Relaxed surfaces of Be2MoWN4 (Pmn21)

Miller indices refer to the conventional cell with roughly a = 2.8 Å, b = 4.9 Å, c = 10.1 Å. A slab's termination, or an adsorbate's site, needn't be the most stable one. Unless it was free, the lattice is the bulk crystal's, which may come from another functional.

A (001) slab (8 Be, 4 Mo, 16 N and 4 W atoms), relaxed in r2SCAN with the first 20 atoms held:
32
Lattice="2.847 0 0 0 4.9305 0 0 0 34.8559" pbc="T T F"
Be 0 2.052 12.401
Be 1.423 4.518 12.393
N 0 0.399 13.174
N 1.423 2.886 13.181
Mo 1.423 1.226 14.57
W 0 3.704 14.584
N 0 0.399 15.81
N 1.423 2.887 15.815
Be 0 0.412 17.424
Be 1.423 2.878 17.432
N 0 2.045 18.212
N 1.423 4.531 18.205
W 1.423 1.226 19.615
Mo 0 3.705 19.601
N 0 2.044 20.846
N 1.423 4.531 20.841
Be 0 2.052 22.462
Be 1.423 4.518 22.455
N 0 0.399 23.236
N 1.423 2.886 23.242
Be 1.423 2.955 7.736
N 0 2.161 8.175
N 1.423 4.469 8.331
W 1.423 1.2 9.509
Mo 0 3.723 9.642
N 0 2.01 10.768
N 1.423 4.568 10.812
Mo 1.423 1.199 24.608
W 0 3.723 24.741
N 0 0.436 25.932
N 1.423 2.748 26.073
Be 0 1.957 26.55

A (110) slab (20 Be, 10 Mo, 40 N and 10 W atoms), relaxed in r2SCAN:
80
Lattice="5.6934 0 0 0 10.0617 0 0 0 27.0745" pbc="T T F"
Mo 0.353 7.162 7.41
W 3.204 7.164 7.455
N 1.794 8.445 8.119
N 4.607 8.45 8.081
N 1.786 5.845 8.217
N 4.615 5.842 8.194
Be 1.778 10.002 8.591
Be 4.627 9.996 8.585
Be 0.355 4.934 8.666
Be 3.198 4.948 8.781
N 0.34 3.381 8.975
N 3.215 3.373 8.969
N 0.349 0.699 9.09
N 3.209 0.699 9.087
W 4.625 2.252 9.747
Mo 1.782 2.216 9.767
W 1.779 7.216 9.865
Mo 4.624 7.21 9.854
Be 0.349 0.024 10.68
Be 3.209 0.014 10.675
N 3.194 5.849 10.692
N 0.361 5.877 10.729
N 0.364 8.436 10.689
N 3.192 8.43 10.675
N 1.789 3.409 11.437
N 4.616 3.408 11.423
Be 1.771 5.033 11.445
Be 4.63 5.038 11.433
N 1.789 0.791 11.485
N 4.616 0.798 11.473
Mo 0.362 2.176 12.272
W 3.195 2.19 12.262
W 0.36 7.24 12.345
Mo 3.196 7.221 12.332
Be 1.781 0.013 13.131
Be 4.625 0.021 13.132
N 1.77 5.826 13.135
N 4.632 5.835 13.146
N 1.772 8.457 13.155
N 4.63 8.459 13.168
N 0.363 0.795 13.94
N 3.194 0.804 13.928
N 0.361 3.426 13.919
N 3.196 3.429 13.906
Be 0.353 5.044 13.944
Be 3.202 5.052 13.942
W 1.773 2.209 14.73
Mo 4.63 2.191 14.743
Mo 1.771 7.207 14.803
W 4.631 7.221 14.812
Be 0.362 0.002 15.63
Be 3.197 0.008 15.641
N 0.345 5.822 15.59
N 3.211 5.829 15.601
N 0.345 8.44 15.638
N 3.21 8.439 15.651
N 1.772 0.847 16.346
N 4.632 0.819 16.383
N 1.77 3.405 16.385
N 4.634 3.399 16.399
Be 4.618 5.045 16.4
Be 1.784 5.054 16.395
W 0.354 2.185 17.21
Mo 3.203 2.18 17.221
Mo 0.351 7.247 17.308
W 3.202 7.283 17.328
N 1.784 5.73 17.984
N 4.617 5.729 17.988
N 1.794 8.412 18.1
N 4.612 8.404 18.106
Be 4.628 9.978 18.293
Be 1.778 9.965 18.409
Be 0.355 4.972 18.483
Be 3.2 4.965 18.489
N 0.347 0.815 18.858
N 3.212 0.811 18.88
N 0.339 3.414 18.956
N 3.22 3.419 18.994
W 4.623 2.133 19.619
Mo 1.78 2.132 19.665

A (001) slab (8 Be, 4 Mo, 16 N and 4 W atoms), relaxed in r2SCAN with the first 16 atoms held:
32
Lattice="2.847 0 0 0 4.9305 0 0 0 33.2539" pbc="T T F"
Be 0 2.052 12.408
Be 1.423 4.518 12.401
N 0 0.399 13.182
N 1.423 2.886 13.188
Mo 1.423 1.226 14.577
W 0 3.704 14.592
N 0 0.399 15.818
N 1.423 2.887 15.822
Be 0 0.412 17.432
Be 1.423 2.878 17.439
N 0 2.045 18.219
N 1.423 4.531 18.213
W 1.423 1.226 19.622
Mo 0 3.705 19.608
N 1.423 4.531 20.849
N 0 2.044 20.853
Be 0 0.39 7.51
Be 1.423 2.87 7.542
N 1.423 4.509 7.732
N 0 2.036 7.947
Mo 0 3.719 9.505
W 1.423 1.216 9.559
N 0 2.048 10.781
N 1.423 4.534 10.779
Be 0 2.058 22.482
Be 1.423 4.514 22.477
N 0 0.401 23.244
N 1.423 2.886 23.243
Mo 1.423 1.229 24.678
W 0 3.701 24.715
N 0 0.405 25.813
N 1.423 2.893 25.816

A (010) slab (12 Be, 6 Mo, 24 N and 6 W atoms), relaxed in r2SCAN with the first 18 atoms held:
48
Lattice="2.847 0 0 0 10.0617 0 0 0 29.5308" pbc="T T F"
W 0 2.847 12.3
Mo 0 7.892 12.3
Be 1.423 5.038 13.114
N 1.423 6.652 13.127
N 1.423 9.288 13.126
Be 0 0.007 13.938
N 0 1.621 13.925
N 0 4.257 13.925
Mo 1.423 2.861 14.751
W 1.423 7.878 14.752
Be 0 5.03 15.578
N 0 6.647 15.57
N 0 9.281 15.571
Be 1.423 -0.001 16.404
N 1.423 1.616 16.413
N 1.423 4.25 16.412
W 0 2.847 17.23
Mo 0 7.892 17.231
Mo 0 7.936 7.42
N 1.423 6.649 8.11
N 1.423 9.245 8.215
Be 1.423 5.09 8.587
Be 0 0.068 8.794
N 0 1.647 9.001
N 0 4.335 9.09
Mo 1.423 2.803 9.763
W 1.423 7.874 9.824
N 0 6.666 10.645
Be 0 5.013 10.675
N 0 9.249 10.653
Be 1.423 0.005 11.436
N 1.423 1.627 11.467
N 1.423 4.24 11.5
N 1.423 9.275 18.043
Be 1.423 5.043 18.092
N 1.423 6.665 18.082
N 0 4.225 18.838
Be 0 10.054 18.841
N 0 1.637 18.85
Mo 1.423 2.863 19.683
W 1.423 7.829 19.734
N 0 9.364 20.423
N 0 6.692 20.526
Be 0 5.121 20.772
Be 1.423 0.069 20.941
N 1.423 4.229 21.358
N 1.423 1.61 21.48
W 0 2.907 22.109

A (111) slab (20 Be, 10 Mo, 40 N and 10 W atoms), relaxed in r2SCAN with the first 26 atoms held:
80
Lattice="5.6934 0 0 1.4236 10.3593 0 0 0 26.7891" pbc="T T F"
Be 3.203 8.543 11.246
Be 6.05 8.55 11.248
Mo 3.196 5.381 12.159
W 6.054 5.393 12.169
N 1.788 9.105 12.235
N 4.617 9.114 12.226
N 1.768 3.83 12.623
N 4.633 3.834 12.635
N 0.365 1.306 12.863
N 3.192 1.313 12.853
Be 3.2 2.882 13.242
Be 6.047 2.875 13.241
N 1.768 6.39 13.25
N 4.634 6.392 13.262
W 3.196 10.281 13.36
Mo 6.055 10.265 13.364
Be 1.779 7.956 13.641
Be 4.627 7.964 13.643
Mo 1.772 4.794 14.554
W 4.63 4.806 14.564
N 3.193 8.527 14.621
N 6.058 8.518 14.63
N 3.21 3.247 15.03
N 6.038 3.243 15.018
N 1.769 0.726 15.247
N 4.635 0.719 15.257
W 3.206 6.526 7.412
Mo 6.045 6.528 7.363
N 1.793 5.032 7.803
N 4.609 5.034 7.784
N 3.219 2.39 7.939
N 0.34 2.412 7.974
Be 3.2 4.003 7.982
Be 6.047 4.032 8.035
N 4.608 7.612 8.348
N 1.795 7.599 8.388
Mo 1.779 1.174 8.614
W 4.627 1.217 8.613
Be 4.624 9.146 8.956
Be 1.783 9.161 8.957
Mo 4.62 5.965 9.74
W 1.784 5.97 9.752
N 3.213 9.691 9.818
N 6.039 9.711 9.801
N 3.194 4.451 10.26
N 6.055 4.456 10.264
N 4.615 1.909 10.45
N 1.789 1.898 10.455
Be 1.78 3.491 10.813
Be 4.621 3.506 10.812
N 3.192 6.964 10.825
N 6.058 6.965 10.836
Mo 0.363 0.483 10.975
W 3.195 0.498 10.969
Be 1.784 2.322 15.654
Be 4.618 2.313 15.659
N 3.212 5.75 15.685
N 6.037 5.748 15.669
W 1.776 9.709 15.742
Mo 4.628 9.706 15.723
Be 3.192 7.324 16.037
Be 6.067 7.314 16.014
N 4.638 7.945 16.831
N 1.768 7.958 16.855
Mo 6.05 4.225 17.066
W 3.205 4.266 17.102
N 1.78 2.568 17.356
N 4.621 2.564 17.36
Be 0.355 1.631 17.699
Be 3.198 1.653 17.704
N 1.768 10.32 17.827
N 3.213 0.007 17.892
W 5.993 8.853 18.044
N 1.79 5.186 18.111
N 4.601 5.172 18.131
Mo 3.25 8.827 18.088
Be 1.76 6.63 18.957
Be 4.637 6.596 18.989
N 3.2 7.455 19.284
N 6.04 7.468 19.276
